Relaxed structures from a DFT study of Al substituting for Ni at the asymmetric 35.4° grain boundary (1 -4 1)/(-11 -4 5) (Σ27) in CsCl-type NiAl

They can include metastable forms and reference structures, such as a clean host or a free molecule. Learned potentials proposed many of the starting structures, and made any amorphous part.

A form of the boundary (Al141Ni125), relaxed in r2SCAN:
266
Lattice="9.498 0 -0.0044 -4.3173 10.99 -0.008 -0.2673 3.5895 31.4764" pbc="T T T"
Al 0.852 1.858 0.012
Ni 5.584 1.855 0.035
Ni -2.159 5.495 0
Al 2.59 5.495 0
Al 4.314 9.103 -0.009
Ni -2.984 8.113 0.636
Al 1.753 8.109 0.637
Ni 3.019 0.841 0.674
Al 7.754 0.814 0.685
Al 0 4.493 0.674
Ni 4.726 4.484 0.716
Al -0.842 7.103 1.315
Ni -3.884 10.788 1.321
Al 0.855 10.798 1.347
Ni 2.132 3.485 1.383
Al 6.888 3.491 1.389
Ni 3.886 7.082 1.374
Ni -0.44 2.479 2.043
Al 6.06 6.096 2.032
Ni 3.025 9.722 2.012
Al -1.71 9.77 1.98
Al 4.281 2.455 2.08
Ni 1.306 6.088 2.06
Ni 0.449 8.719 2.602
Al 5.223 8.712 2.625
Al 1.721 1.451 2.711
Ni 6.462 1.468 2.701
Ni -1.265 5.115 2.716
Al 3.437 5.056 2.743
Al 8.618 0.422 3.325
Ni 3.846 0.427 3.43
Al 0.845 4.061 3.431
Ni 5.57 4.1 3.44
Ni -2.09 7.701 3.353
Al 2.571 7.719 3.403
Ni 4.74 6.666 4.045
Ni -3.055 10.387 3.956
Al 1.719 10.355 3.966
Al 7.762 3.122 4.079
Al 0.085 6.74 4.098
Ni 2.983 3.055 4.215
Ni 3.984 9.331 4.582
Al -0.886 9.373 4.628
Ni 0.378 2.019 4.726
Al 5.159 2.082 4.749
Al 6.905 5.658 4.742
Ni 2.167 5.623 4.756
Ni 7.337 1.102 5.316
Al 6.071 8.359 5.311
Al 2.51 0.94 5.506
Ni -0.375 4.721 5.53
Al 4.279 4.718 5.611
Ni 0.488 11.029 5.942
Ni -1.308 7.264 5.953
Al 3.458 7.309 5.992
Al 5.202 10.946 6.056
Al 1.704 3.595 6.23
Ni 6.412 3.663 6.156
Al 2.718 10.007 6.417
Ni 3.869 2.538 6.834
Al 8.598 2.599 6.791
Ni 5.765 6.434 6.778
Al 0.281 8.736 6.814
Al 1.102 6.133 6.996
Ni 4.731 8.816 7.398
Al 6.051 1.597 7.499
Al -1.671 5.427 7.513
Al -2.295 8.439 7.765
Al -0.881 11.319 7.995
Ni -3.206 10.655 8.13
Al 5.129 4.237 8.237
Ni 3.714 6.316 8.206
Ni 1.318 10.334 8.221
Ni 0.251 4.137 8.263
Al 2.415 8.225 8.339
Al 1.515 2.04 8.544
Al 3.695 10.752 8.846
Al 2.391 4.679 9.341
Al 5.812 6.779 9.298
Al -0.17 8.906 9.4
Ni 3.77 2.532 9.595
Al 8.431 2.552 9.634
Ni 7.211 4.708 9.663
Al 0.762 11.476 10.139
Al -2.817 9.422 10.224
Ni -4.066 11.562 10.216
Ni 2.046 9.38 10.417
Ni 4.559 5.072 10.513
Al -0.122 5.251 10.488
Al 3.309 7.197 10.509
Ni -1.578 7.319 10.486
Al 5.903 3.018 10.796
Ni 1.138 3.08 10.779
Al -1.829 11.93 11.024
Ni 2.952 11.892 11.132
Al 4.218 9.801 11.422
Ni -0.567 9.815 11.541
Al 0.724 7.675 11.599
Ni 5.483 7.698 11.618
Ni 1.988 5.535 11.784
Al 6.723 5.606 11.8
Al 3.303 3.486 11.908
Ni 8.059 3.516 11.921
Ni 4.622 1.436 12.241
Al -0.129 1.466 12.311
Ni -3.121 10.351 12.488
Al 1.607 10.316 12.58
Ni 2.899 8.187 12.693
Al -1.885 8.195 12.753
Ni -0.595 6.074 12.866
Al 4.154 6.057 12.898
Al 0.69 3.974 13.095
Ni 5.431 3.959 13.084
Ni 2.042 1.9 13.338
Al 6.771 1.897 13.35
Ni 3.771 10.804 13.649
Al -0.991 10.803 13.669
Ni 0.291 8.674 13.866
Al 5.049 8.682 13.859
Al 1.578 6.556 14.038
Ni 6.307 6.557 14.033
Ni 2.845 4.436 14.221
Al 7.607 4.455 14.224
Al 4.174 2.353 14.479
Ni 8.897 2.373 14.496
Al -3.576 11.261 14.743
Ni 1.175 11.265 14.792
Al 2.468 9.145 14.98
Ni -2.294 9.163 14.995
Al -1.012 7.029 15.168
Ni 3.746 7.036 15.182
Ni 0.272 4.911 15.357
Al 5.021 4.922 15.358
Al 1.572 2.821 15.594
Ni 6.329 2.823 15.591
Ni -1.43 11.728 15.889
Al 3.327 11.73 15.885
Al -0.123 9.629 16.122
Ni 4.627 9.64 16.122
Ni 1.152 7.515 16.298
Al 5.911 7.522 16.312
Al 2.43 5.406 16.499
Ni 7.193 5.388 16.485
Ni 3.724 3.286 16.688
Al 8.474 3.29 16.736
Ni -3.999 12.178 16.984
Al 0.724 12.197 17.001
Al -2.709 10.096 17.256
Ni 2.054 10.115 17.259
Ni -1.409 7.994 17.446
Al 3.32 7.995 17.442
Al -0.15 5.869 17.621
Ni 4.608 5.877 17.613
Ni 1.128 3.747 17.83
Al 5.89 3.747 17.81
Al -1.872 12.654 18.129
Ni 2.857 12.65 18.142
Ni -0.532 10.591 18.395
Al 4.209 10.577 18.384
Al 0.744 8.493 18.582
Ni 5.494 8.476 18.613
Al 6.784 6.356 18.726
Ni 2 6.364 18.786
Al 3.291 4.234 18.9
Ni 8.019 4.199 18.991
Ni 0.277 13.114 19.238
Al 5.027 13.085 19.168
Ni -3.16 11.035 19.559
Al 1.596 11.065 19.571
Al -1.824 8.945 19.68
Ni 2.911 9.016 19.695
Ni 5.466 4.735 19.938
Ni -0.584 6.853 19.862
Al 4.175 6.876 19.881
Al 0.681 4.749 20.058
Ni 1.947 2.659 20.348
Al 6.728 2.62 20.456
Al -1.004 11.533 20.684
Ni 3.761 11.471 20.7
Ni 6.477 7.232 20.993
Al 1.59 7.354 20.971
Al 5.021 9.299 20.992
Ni 0.339 9.479 20.967
Ni 2.852 5.171 21.062
Ni 8.965 2.988 21.263
Al 4.136 3.075 21.341
Al 7.715 5.129 21.256
Ni -2.312 9.843 21.817
Al -3.532 11.999 21.845
Ni 1.128 12.018 21.885
Al 5.069 5.644 22.08
Al 2.508 9.872 22.138
Al -0.914 7.772 22.182
Al 1.204 3.798 22.634
Al 3.383 12.51 22.936
Al 2.484 6.325 23.141
Al -0.23 10.314 23.242
Ni 4.647 10.414 23.216
Ni 8.105 3.895 23.349
Ni 3.581 4.217 23.259
Ni 1.185 8.235 23.274
Al 5.78 3.231 23.485
Al 7.194 6.111 23.714
Al 6.57 9.124 23.966
Al -1.152 12.954 23.981
Ni 0.168 5.735 24.082
Al 3.797 8.417 24.483
Ni 1.03 12.013 24.645
Al 4.617 5.815 24.665
Ni -0.866 8.117 24.702
Al -3.7 11.952 24.689
Al 2.18 4.544 25.062
Al 3.195 10.956 25.249
Ni -1.513 10.887 25.323
Al -0.303 3.604 25.424
Ni 4.411 3.522 25.537
Al 1.44 7.242 25.487
Ni 6.206 7.287 25.526
Al 0.62 9.833 25.868
Ni 5.274 9.83 25.949
Al 2.389 13.611 25.974
Al -1.173 6.192 26.168
Ni -2.438 13.449 26.163
Al -2.006 8.893 26.738
Ni 2.731 8.928 26.723
Al -0.26 12.468 26.73
Ni 4.52 12.532 26.754
Ni 0.915 5.22 26.898
Al 5.785 5.178 26.852
Ni 1.915 11.495 27.264
Al 4.814 7.81 27.382
Ni 0.158 7.885 27.435
Al -2.864 11.429 27.401
Al 3.179 4.196 27.513
Ni 7.953 4.164 27.524
Ni -0.671 10.451 28.04
Al 4.054 10.49 28.048
Ni 1.052 14.124 28.05
Al 2.328 6.831 28.076
Ni 6.989 6.85 28.127
Al -3.719 14.129 28.154
Al 1.462 9.495 28.736
Ni 6.164 9.436 28.764
Ni -1.563 13.083 28.778
Al 3.178 13.099 28.769
Al -0.324 5.839 28.855
Ni 4.449 5.831 28.878
Al -1.161 8.455 29.447
Ni 3.592 8.463 29.419
Al 0.617 12.096 29.4
Ni 5.338 12.072 29.437
Ni 1.874 4.828 29.468
Al 6.609 4.78 29.5
Al 4.043 3.752 30.133
Ni 1.013 7.468 30.105
Al -1.99 11.06 30.091
Ni 2.767 11.066 30.097
Ni 8.782 3.763 30.159
Al 5.741 7.448 30.164
Al 3.145 6.441 30.842
Ni 7.883 6.437 30.844
Ni 0.173 10.066 30.763
Al 4.899 10.058 30.806
Al -2.855 13.736 30.794
Ni 1.88 13.71 30.805
Ni -0.686 12.696 31.445

A form of the boundary (Al145Ni129), relaxed in r2SCAN:
274
Lattice="9.498 0 0.0078 -4.3173 10.99 -0.0048 0.0703 3.8575 32.1023" pbc="T T T"
Al 0.855 1.841 0.019
Ni 5.596 1.866 0.024
Ni -2.159 5.495 0
Al 2.59 5.495 0
Ni -3 8.111 0.586
Al 1.746 8.105 0.638
Ni 3.031 0.829 0.685
Al 7.763 0.808 0.684
Al 0 4.507 0.679
Ni 4.745 4.493 0.715
Ni 2.128 3.498 1.349
Ni 3.92 7.08 1.344
Ni -3.862 10.786 1.346
Al 0.865 10.787 1.339
Al 6.864 3.485 1.396
Al -0.879 7.116 1.37
Ni -0.449 2.495 2.037
Al -1.709 9.72 1.996
Ni 3.027 9.728 2.001
Al 4.287 2.474 2.072
Ni 1.28 6.097 2.069
Al 6.091 6.128 2.072
Ni 0.489 8.697 2.649
Al 5.232 8.72 2.615
Al 1.738 1.479 2.694
Ni 6.458 1.456 2.698
Ni -1.282 5.059 2.691
Al 3.429 5.061 2.726
Al 8.629 0.415 3.312
Al 2.619 7.698 3.335
Ni 3.868 0.404 3.36
Al 0.858 4.093 3.43
Ni 5.573 4.108 3.494
Ni 4.72 6.647 4.038
Ni -2.98 10.435 3.961
Al 1.728 10.366 3.976
Al 7.772 3.116 4.093
Al -0.079 6.682 4.069
Ni 2.975 3.111 4.206
Al -0.83 9.303 4.591
Ni 3.961 9.295 4.619
Al 5.11 2.026 4.713
Ni 0.418 2.063 4.698
Ni 2.177 5.698 4.788
Al 6.922 5.663 4.776
Al 6.159 8.32 5.097
Ni 7.324 1.098 5.278
Ni 1.293 8.23 5.284
Al 2.564 1.057 5.458
Ni -0.329 4.702 5.548
Al 4.281 4.725 5.616
Al 5.171 10.998 5.895
Ni 0.429 11.019 5.999
Ni 6.323 3.533 6.088
Al 3.49 7.337 6.06
Ni -1.341 7.191 6.227
Al 1.722 3.652 6.284
Ni -2.174 9.921 6.458
Al 2.661 10.044 6.462
Al 8.747 2.464 6.842
Ni 3.883 2.626 6.917
Al 1.143 6.298 6.97
Al 5.957 6.789 7.179
Al -0.01 8.926 7.157
Ni 4.833 8.981 7.195
Al 7.68 4.761 7.442
Al 6.098 1.61 7.458
Al -0.78 11.474 8.099
Al -3.376 10.715 8.349
Al 5.174 4.284 8.4
Ni 0.34 4.355 8.428
Ni 1.367 10.462 8.369
Ni 3.996 6.533 8.481
Al 2.679 8.486 8.496
Ni -2.198 8.574 8.466
Al -0.822 6.678 8.692
Al 1.706 2.304 8.77
Al 3.519 11.121 9.166
Ni 1.417 6.775 9.547
Al 2.624 4.751 9.6
Ni 4.856 9.048 9.643
Al 0.018 9.057 9.711
Ni 3.904 2.64 9.85
Al 6.058 6.939 9.797
Al 8.607 2.73 9.886
Ni 7.393 4.863 9.851
Al 0.914 11.607 10.356
Ni -3.93 11.679 10.403
Ni 2.245 9.541 10.655
Al -2.521 9.55 10.68
Ni 4.75 5.169 10.753
Al 3.503 7.356 10.809
Al 0.04 5.273 10.914
Ni -1.301 7.42 10.891
Ni 1.319 3.158 11.045
Al 6.067 3.16 11.049
Al -1.666 12.073 11.348
Ni 3.106 12.104 11.456
Al 4.373 10.005 11.769
Al 0.95 7.821 11.921
Ni -0.367 9.966 11.853
Ni 2.197 5.673 11.999
Ni 5.642 7.911 12.001
Al 6.893 5.732 12.104
Al 3.483 3.613 12.192
Ni 8.214 3.643 12.212
Ni 4.812 1.566 12.507
Al 0.059 1.605 12.58
Ni -2.944 10.526 12.85
Al 1.803 10.464 12.862
Ni 3.091 8.347 13.058
Al -1.687 8.355 13.112
Ni -0.42 6.224 13.203
Al 4.334 6.195 13.183
Al 0.886 4.115 13.37
Ni 5.604 4.087 13.382
Ni 2.222 2.032 13.657
Al 6.943 2.046 13.666
Al -0.789 10.952 13.984
Ni 3.957 10.968 13.965
Ni 0.508 8.827 14.191
Al 5.236 8.849 14.213
Al 1.769 6.687 14.328
Ni 6.479 6.702 14.343
Ni 3.033 4.572 14.5
Al 7.783 4.592 14.517
Al 4.36 2.495 14.776
Ni 9.086 2.515 14.782
Al -3.39 11.418 15.081
Ni 1.372 11.416 15.094
Ni -2.089 9.324 15.337
Al 2.665 9.307 15.318
Al -0.823 7.178 15.483
Ni 3.929 7.175 15.497
Ni 0.454 5.047 15.633
Al 5.195 5.058 15.655
Al 1.759 2.967 15.896
Ni 6.512 2.962 15.906
Ni -1.235 11.882 16.197
Al 3.518 11.877 16.207
Al 0.082 9.786 16.448
Ni 4.824 9.797 16.469
Ni 1.349 7.669 16.605
Al 6.1 7.666 16.62
Al 2.612 5.537 16.785
Ni 7.366 5.52 16.765
Ni 3.905 3.427 17.009
Al 8.668 3.426 17.022
Ni -3.809 12.329 17.321
Al 0.918 12.349 17.327
Al -2.505 10.252 17.586
Ni 2.244 10.272 17.603
Ni -1.201 8.142 17.76
Al 3.509 8.156 17.774
Al 0.041 5.995 17.89
Ni 4.769 6.017 17.911
Ni 1.32 3.876 18.137
Al 6.066 3.892 18.118
Al -1.666 12.798 18.437
Ni 3.055 12.812 18.446
Al 4.391 10.729 18.732
Ni -0.327 10.757 18.72
Al 0.943 8.649 18.919
Ni 5.698 8.62 18.899
Ni 2.186 6.497 19.044
Al 6.964 6.489 18.991
Al 3.474 4.38 19.241
Ni 8.222 4.318 19.252
Al 5.218 13.239 19.523
Ni 0.465 13.278 19.596
Ni -2.937 11.201 19.891
Al 1.795 11.231 19.911
Al -1.615 9.112 19.999
Ni -0.364 6.933 20.102
Ni 3.08 9.17 20.104
Ni 5.644 4.878 20.249
Al 4.327 7.023 20.181
Al 0.905 4.839 20.334
Ni 2.171 2.74 20.646
Al 6.944 2.77 20.755
Al -0.789 11.684 21.053
Ni 3.959 11.686 21.058
Ni 6.578 7.424 21.211
Al 5.238 9.571 21.188
Al 1.775 7.487 21.294
Ni 0.527 9.675 21.35
Ni 3.032 5.302 21.448
Al 7.798 5.294 21.422
Al 4.363 3.237 21.747
Ni 9.207 3.165 21.7
Al -3.33 12.113 22.216
Al -0.78 7.905 22.305
Ni -2.115 9.981 22.252
Ni 1.373 12.204 22.253
Al 5.259 5.786 22.391
Ni 0.421 5.796 22.46
Al 2.653 10.093 22.503
Ni 3.86 8.069 22.555
Al 1.758 3.723 22.937
Al 3.572 12.54 23.333
Al 6.099 8.165 23.411
Ni 7.475 6.27 23.637
Al 2.598 6.358 23.607
Ni 1.281 8.311 23.621
Ni 3.911 4.382 23.734
Ni 4.937 10.489 23.674
Al 0.103 10.56 23.702
Al 8.653 4.129 23.754
Al 6.057 3.37 24.004
Al -0.82 13.234 24.644
Al -2.403 10.083 24.661
Ni 0.445 5.863 24.908
Al 5.287 5.918 24.946
Al -0.679 8.054 24.924
Al 4.134 8.546 25.132
Ni 1.394 12.218 25.186
Al -3.469 12.38 25.26
Al 2.617 4.8 25.641
Ni 7.452 4.922 25.644
Al 3.555 11.192 25.819
Ni 6.618 7.652 25.876
Al 1.787 7.507 26.043
Ni -1.046 11.311 26.014
Ni 4.849 3.825 26.104
Al 0.106 3.846 26.207
Al 0.997 10.118 26.487
Ni 5.607 10.142 26.555
Al 2.713 13.787 26.645
Ni 3.985 6.613 26.819
Ni -2.047 13.746 26.825
Al -0.882 6.523 27.005
Ni 3.1 9.146 27.314
Al -1.645 9.181 27.327
Al 0.168 12.818 27.389
Ni 4.859 12.78 27.405
Ni 1.316 5.549 27.484
Al 6.107 5.541 27.512
Ni 2.302 11.733 27.897
Al 5.356 8.162 28.034
Al -2.495 11.728 28.009
Ni 8.258 4.409 28.142
Al 3.549 4.478 28.127
Ni 0.558 8.197 28.065
Ni -0.296 10.736 28.609
Al 4.419 10.751 28.672
Ni 1.409 14.44 28.743
Al 2.659 7.146 28.767
Al -3.352 14.429 28.791
Al 1.849 9.782 29.376
Ni 6.559 9.785 29.412
Ni -1.181 13.388 29.404
Al 3.539 13.365 29.408
Al 0.045 6.124 29.488
Ni 4.788 6.147 29.454
Al -0.813 8.716 30.031
Ni 3.998 8.747 30.034
Al 0.99 12.37 30.03
Ni 2.251 5.116 30.101
Al 6.986 5.124 30.107
Ni 5.727 12.349 30.065
Al 6.156 7.728 30.733
Al -1.587 11.359 30.706
Al 4.412 4.057 30.764
Ni 9.139 4.058 30.756
Ni 1.357 7.764 30.758
Ni 3.15 11.346 30.753
Al 5.277 10.337 31.423
Ni 0.533 10.351 31.388
Al -2.486 14.036 31.419
Ni 2.246 14.015 31.418
Al 3.531 6.739 31.465
Ni 8.278 6.733 31.516
Ni -0.319 12.978 32.079
Al 4.423 13.003 32.084

A form of the boundary (Al143Ni127), relaxed in r2SCAN:
270
Lattice="9.498 0 0 -4.3173 10.99 -0.0067 -0.3176 3.7524 31.8081" pbc="T T T"
Al 0.852 1.845 0.013
Ni 5.593 1.854 0.026
Ni -2.159 5.495 0
Al 2.59 5.495 0
Ni -2.998 8.117 0.633
Al 1.756 8.114 0.63
Ni 3.023 0.83 0.685
Al 7.767 0.809 0.68
Al 0 4.492 0.68
Ni 4.738 4.487 0.711
Al -0.852 7.103 1.32
Ni -3.872 10.777 1.346
Al 0.869 10.792 1.339
Ni 2.13 3.484 1.378
Al 6.889 3.488 1.389
Ni 3.887 7.101 1.364
Al 6.046 6.1 2.041
Ni 3.031 9.725 2.023
Al -1.711 9.758 1.987
Ni -0.443 2.471 2.051
Al 4.292 2.464 2.07
Ni 1.302 6.107 2.067
Ni 0.468 8.71 2.596
Al 1.729 1.446 2.712
Ni 6.478 1.45 2.695
Ni -1.282 5.116 2.719
Al 3.438 5.078 2.725
Al 5.222 8.712 2.654
Al 8.637 0.41 3.328
Ni 3.889 0.424 3.377
Al 0.844 4.076 3.41
Ni -2.103 7.679 3.363
Al 2.569 7.723 3.415
Ni 5.559 4.105 3.453
Ni -3.01 10.361 4.003
Al 1.73 10.356 3.996
Al 7.745 3.116 4.076
Al 0.062 6.731 4.108
Ni 4.711 6.681 4.071
Ni 2.991 3.111 4.185
Al -0.802 9.332 4.57
Ni 3.951 9.323 4.63
Ni 0.383 2.065 4.718
Al 5.159 2.065 4.731
Ni 2.165 5.636 4.756
Al 6.881 5.666 4.762
Ni 7.346 1.083 5.316
Al 6.058 8.312 5.345
Al 2.562 1.058 5.407
Ni -0.396 4.685 5.482
Al 4.275 4.741 5.611
Ni -1.323 7.251 6.021
Ni 0.442 11.029 5.978
Al 5.182 10.979 5.95
Ni 6.383 3.646 6.145
Al 3.433 7.321 6.065
Al 1.693 3.593 6.245
Ni -2.061 9.951 6.5
Al 2.698 10.006 6.514
Ni 3.912 2.614 6.821
Al 8.624 2.606 6.82
Al 1.104 6.139 6.898
Ni 5.701 6.418 6.859
Al 0.154 8.797 6.966
Ni 4.761 8.877 7.401
Al 6.083 1.612 7.471
Al -1.78 5.262 7.45
Al -2.305 8.148 8.016
Al -0.802 11.544 8.031
Ni 0.233 4.249 8.33
Al 5.103 4.281 8.317
Ni 3.716 6.415 8.345
Ni 1.288 10.397 8.306
Al -3.374 10.64 8.349
Al 2.242 8.195 8.485
Ni -0.337 6.849 8.594
Al 1.543 2.257 8.718
Al 3.488 10.867 9.072
Al 2.34 4.832 9.501
Al 5.724 6.806 9.528
Al -0.217 9.067 9.576
Ni 3.738 2.622 9.743
Al 8.418 2.653 9.745
Ni 7.214 4.815 9.755
Ni -4.081 11.618 10.316
Al 0.754 11.569 10.251
Ni -1.63 7.373 10.639
Al -2.798 9.446 10.573
Ni 2.021 9.473 10.569
Ni 4.505 5.115 10.651
Al -0.132 5.332 10.659
Al 3.288 7.296 10.666
Al 5.899 3.112 10.918
Ni 1.117 3.158 10.943
Al -1.85 12.022 11.208
Ni 2.946 11.987 11.297
Al 4.196 9.879 11.59
Ni -0.572 9.921 11.718
Al 0.703 7.764 11.751
Ni 5.456 7.761 11.823
Ni 8.052 3.6 12.05
Ni 1.975 5.623 11.956
Al 6.705 5.668 11.952
Al 3.278 3.56 12.075
Ni 4.614 1.517 12.38
Al -0.141 1.553 12.454
Al 1.6 10.406 12.74
Ni -3.153 10.468 12.705
Al -1.892 8.279 12.936
Ni 2.882 8.263 12.862
Ni -0.606 6.164 13.034
Al 4.131 6.127 13.063
Ni 5.41 4.028 13.228
Al 0.669 4.061 13.253
Ni 2.012 1.988 13.517
Al 6.757 1.986 13.505
Al -1.005 10.896 13.845
Ni 3.762 10.896 13.807
Ni 0.281 8.769 14.042
Al 5.032 8.768 14.039
Al 1.56 6.643 14.202
Ni 6.289 6.635 14.197
Ni 2.821 4.515 14.384
Al 7.588 4.535 14.372
Al 4.158 2.434 14.636
Ni 8.883 2.46 14.652
Al -3.595 11.352 14.931
Ni 1.165 11.35 14.959
Al 2.457 9.233 15.145
Ni -2.303 9.252 15.184
Al -1.028 7.116 15.332
Ni 3.726 7.118 15.352
Ni 0.253 4.997 15.512
Al 4.999 5 15.512
Ni 6.31 2.903 15.749
Al 1.55 2.908 15.767
Al 3.313 11.815 16.044
Ni -1.447 11.82 16.062
Al -0.136 9.723 16.298
Ni 4.611 9.726 16.298
Ni 1.138 7.605 16.459
Al 5.891 7.607 16.478
Ni 7.167 5.471 16.627
Al 2.406 5.49 16.665
Ni 3.698 3.373 16.851
Al 8.459 3.372 16.88
Ni -4.02 12.263 17.159
Al 0.705 12.289 17.175
Al -2.725 10.188 17.438
Ni 2.042 10.209 17.427
Ni -1.426 8.088 17.614
Al 3.303 8.08 17.608
Al -0.169 5.955 17.772
Ni 4.582 5.954 17.769
Ni 1.102 3.827 18.003
Al 5.868 3.827 17.966
Al -1.894 12.737 18.305
Ni 2.851 12.735 18.293
Ni -0.547 10.695 18.582
Al 4.194 10.662 18.557
Al 0.732 8.597 18.747
Ni 5.47 8.559 18.777
Al 6.755 6.444 18.874
Ni 1.981 6.46 18.948
Al 3.264 4.317 19.071
Ni 8.016 4.255 19.106
Ni 0.249 13.206 19.43
Al 5.004 13.17 19.357
Al 1.585 11.163 19.736
Ni -3.189 11.123 19.76
Al -1.842 9.055 19.858
Ni 2.888 9.1 19.855
Ni -0.593 6.962 19.987
Ni 5.436 4.802 20.092
Al 4.16 6.959 20.06
Al 0.667 4.844 20.221
Ni 1.917 2.736 20.513
Al 6.713 2.701 20.603
Al -1.036 11.611 20.893
Ni 3.746 11.565 20.868
Al 1.575 7.427 21.145
Ni 2.842 5.25 21.242
Al 7.661 5.277 21.238
Ni 6.494 7.35 21.171
Al 4.995 9.391 21.151
Ni 0.358 9.608 21.16
Ni 8.944 3.105 21.494
Al 4.11 3.154 21.56
Ni -2.351 9.909 22.056
Al -3.555 12.07 22.065
Ni 1.125 12.101 22.068
Al 5.08 5.656 22.234
Al -0.861 7.917 22.283
Al 2.523 9.891 22.31
Al 1.375 3.856 22.739
Al 3.32 12.466 23.092
Ni 5.2 7.874 23.216
Al 2.621 6.528 23.325
Al 8.237 4.083 23.461
Ni 3.575 4.326 23.504
Ni 1.147 8.308 23.465
Al -0.24 10.442 23.493
Ni 4.63 10.474 23.48
Al 5.665 3.179 23.78
Al 7.168 6.575 23.794
Al -1.22 13.111 24.339
Ni 0.102 5.846 24.41
Al 6.643 9.461 24.36
Al 4.71 5.926 24.845
Al 3.759 8.584 24.913
Ni -0.837 8.305 24.951
Al -3.761 12.117 24.991
Ni 0.951 12.109 24.99
Al 2.165 4.718 25.296
Ni 6.924 4.773 25.311
Al 3.171 11.13 25.566
Al 1.43 7.402 25.746
Ni -1.52 11.077 25.665
Ni 4.421 3.694 25.833
Ni 6.186 7.472 25.789
Al -0.318 3.744 25.86
Al 0.588 9.982 26.199
Ni 5.259 10.038 26.328
Al 2.301 13.665 26.403
Al -1.195 6.411 26.465
Ni -2.483 13.64 26.495
Al -2.017 9.057 27.048
Ni 2.698 9.087 27.055
Al -0.296 12.658 27.079
Ni 4.48 12.658 27.093
Ni 0.913 5.4 27.18
Al 5.665 5.391 27.241
Ni 1.872 11.612 27.625
Ni 0.153 8.042 27.74
Al 4.801 7.992 27.702
Al -2.882 11.607 27.734
Al 3.133 4.367 27.814
Ni 7.873 4.363 27.808
Al 2.294 7 28.396
Ni 6.966 7.044 28.447
Ni -0.696 10.618 28.358
Al 4.019 10.647 28.401
Ni 0.974 14.299 28.433
Al -3.774 14.313 28.482
Al 1.425 9.645 29.085
Ni 6.145 9.607 29.091
Ni -1.615 13.273 29.115
Al 3.134 13.277 29.098
Al -0.359 6.011 29.156
Ni 4.396 6.013 29.214
Ni 3.562 8.616 29.743
Al 0.571 12.259 29.74
Ni 1.833 4.998 29.787
Al 6.575 4.965 29.824
Al -1.183 8.623 29.77
Ni 5.306 12.252 29.759
Ni 0.976 7.622 30.447
Al -2.025 11.235 30.421
Ni 2.733 11.239 30.432
Al 3.995 3.931 30.471
Ni 8.735 3.946 30.465
Al 5.715 7.62 30.49
Ni 0.126 10.236 31.1
Al 4.864 10.231 31.131
Al -2.904 13.914 31.13
Ni 1.84 13.893 31.125
Al 3.107 6.61 31.181
Ni 7.861 6.606 31.177
Ni -0.73 12.869 31.784
Al 4.011 12.878 31.797
